Relaxed crystal structures

InGaS (P4/nmm), relaxed in r2SCAN+rVV10:
{"group": "P4/nmm", "origin": 2, "cell": {"a": 3.686, "c": 9.554}, "sites": [["In", "2c", 0.25, 0.25, 0.0844], ["Ga", "2c", 0.25, 0.25, 0.3628], ["S", "2c", 0.25, 0.25, 0.61]]}

InGaS (P-3m1), relaxed in r2SCAN+rVV10:
{"group": "P-3m1", "cell": {"a": 3.619, "c": 12.441}, "sites": [["In", "2d", "1/3", "2/3", 0.0789], ["Ga", "2d", "1/3", "2/3", 0.2881], ["S", "2d", "2/3", "1/3", 0.373]]}

InGaS (P3m1), relaxed in r2SCAN+rVV10:
{"group": "P3m1", "cell": {"a": 3.483, "c": 14.267}, "sites": [["In", "1b", "1/3", "2/3", 0.092], ["In", "1c", "2/3", "1/3", 0.9067], ["S", "1a", 0, 0, 0.3364], ["S", "1a", 0, 0, 0.6652], ["Ga", "1b", "1/3", "2/3", 0.4155], ["Ga", "1b", "1/3", "2/3", 0.5862]]}

InGaS (Cmcm), relaxed in r2SCAN+rVV10:
{"group": "Cmcm", "cell": {"a": 3.485, "b": 20.101, "c": 3.949}, "sites": [["Ga", "4c", 0, 0.0375, 0.25], ["S", "4c", 0, 0.6138, 0.25], ["In", "4c", 0, 0.7997, 0.25]]}

InGaS (P-3m1), relaxed in r2SCAN+rVV10:
{"group": "P-3m1", "cell": {"a": 3.583, "c": 162.512}, "sites": [["In", "2d", "1/3", "2/3", 0.0072], ["In", "2c", 0, 0, 0.0217], ["In", "2d", "2/3", "1/3", 0.0362], ["In", "2d", "1/3", "2/3", 0.0506], ["In", "2c", 0, 0, 0.0652], ["In", "2d", "2/3", "1/3", 0.0797], ["In", "2d", "1/3", "2/3", 0.0943], ["In", "2c", 0, 0, 0.1089], ["In", "2d", "2/3", "1/3", 0.1234], ["In", "2d", "1/3", "2/3", 0.138], ["In", "2c", 0, 0, 0.1523], ["In", "2d", "2/3", "1/3", 0.1666], ["In", "2d", "1/3", "2/3", 0.1802], ["Ga", "2d", "1/3", "2/3", 0.1965], ["S", "2d", "2/3", "1/3", 0.2031], ["S", "2d", "1/3", "2/3", 0.2226], ["Ga", "2d", "2/3", "1/3", 0.2292], ["Ga", "2d", "2/3", "1/3", 0.2442], ["S", "2d", "1/3", "2/3", 0.2508], ["S", "2d", "2/3", "1/3", 0.2705], ["Ga", "2d", "1/3", "2/3", 0.2771], ["Ga", "2d", "1/3", "2/3", 0.2921], ["S", "2d", "2/3", "1/3", 0.2986], ["S", "2d", "1/3", "2/3", 0.3184], ["Ga", "2d", "2/3", "1/3", 0.325], ["Ga", "2d", "2/3", "1/3", 0.34], ["S", "2d", "1/3", "2/3", 0.3465], ["S", "2d", "2/3", "1/3", 0.3663], ["Ga", "2d", "1/3", "2/3", 0.3728], ["Ga", "2d", "1/3", "2/3", 0.3878], ["S", "2d", "2/3", "1/3", 0.3944], ["S", "2d", "1/3", "2/3", 0.4141], ["Ga", "2d", "2/3", "1/3", 0.4207], ["Ga", "2d", "2/3", "1/3", 0.4357], ["S", "2d", "1/3", "2/3", 0.4423], ["S", "2d", "2/3", "1/3", 0.462], ["Ga", "2d", "1/3", "2/3", 0.4686], ["Ga", "2d", "1/3", "2/3", 0.4836], ["S", "2d", "2/3", "1/3", 0.4901]]}

InGaS (P-3m1), relaxed in r2SCAN+rVV10:
{"group": "P-3m1", "cell": {"a": 3.52, "c": 12.224}, "sites": [["In", "2d", "1/3", "2/3", 0.0968], ["Ga", "2c", 0, 0, 0.283], ["S", "2d", "2/3", "1/3", 0.3765]]}

InGaS (P3m1), relaxed in r2SCAN+rVV10:
{"group": "P3m1", "cell": {"a": 3.758, "c": 5.272}, "sites": [["S", "1a", 0, 0, 0], ["Ga", "1b", "1/3", "2/3", 0.2656], ["In", "1c", "2/3", "1/3", 0.6456]]}

InGaS (P31m), relaxed in r2SCAN+rVV10:
{"group": "P31m", "cell": {"a": 6.273, "c": 5.775}, "sites": [["In", "3c", 0.3524, 0, 0], ["Ga", "3c", 0.7079, 0, 0.3848], ["S", "1a", 0, 0, 0.724], ["S", "2b", "1/3", "2/3", 0.5615]]}

InGaS (P21/c), relaxed in r2SCAN+rVV10:
{"group": "P2_1/c", "cell": {"a": 76.46, "b": 3.56, "c": 6.201, "beta": 93.05}, "sites": [["In", "4e", 0.0165, 0.25, 0.5108], ["In", "4e", 0.0454, 0.7498, 0.2797], ["In", "4e", 0.0782, 0.25, 0.8014], ["In", "4e", 0.1071, 0.7473, 0.5702], ["In", "4e", 0.1401, 0.2463, 0.5923], ["In", "4e", 0.1704, 0.7465, 0.3623], ["Ga", "4e", 0.2294, 0.5014, 0.8195], ["Ga", "4e", 0.2613, 0.501, 0.8399], ["Ga", "4e", 0.3312, 0, 0.0542], ["Ga", "4e", 0.3631, 0, 0.0751], ["Ga", "4e", 0.433, 0, 0.7892], ["Ga", "4e", 0.4649, 0, 0.8101], ["S", "4e", 0.2152, 0.0018, 0.643], ["S", "4e", 0.2754, 0.0009, 0.6819], ["S", "4e", 0.3171, 0, 0.3778], ["S", "4e", 0.3772, 0, 0.4171], ["S", "4e", 0.4189, 0, 0.1127], ["S", "4e", 0.479, 0, 0.1521]]}
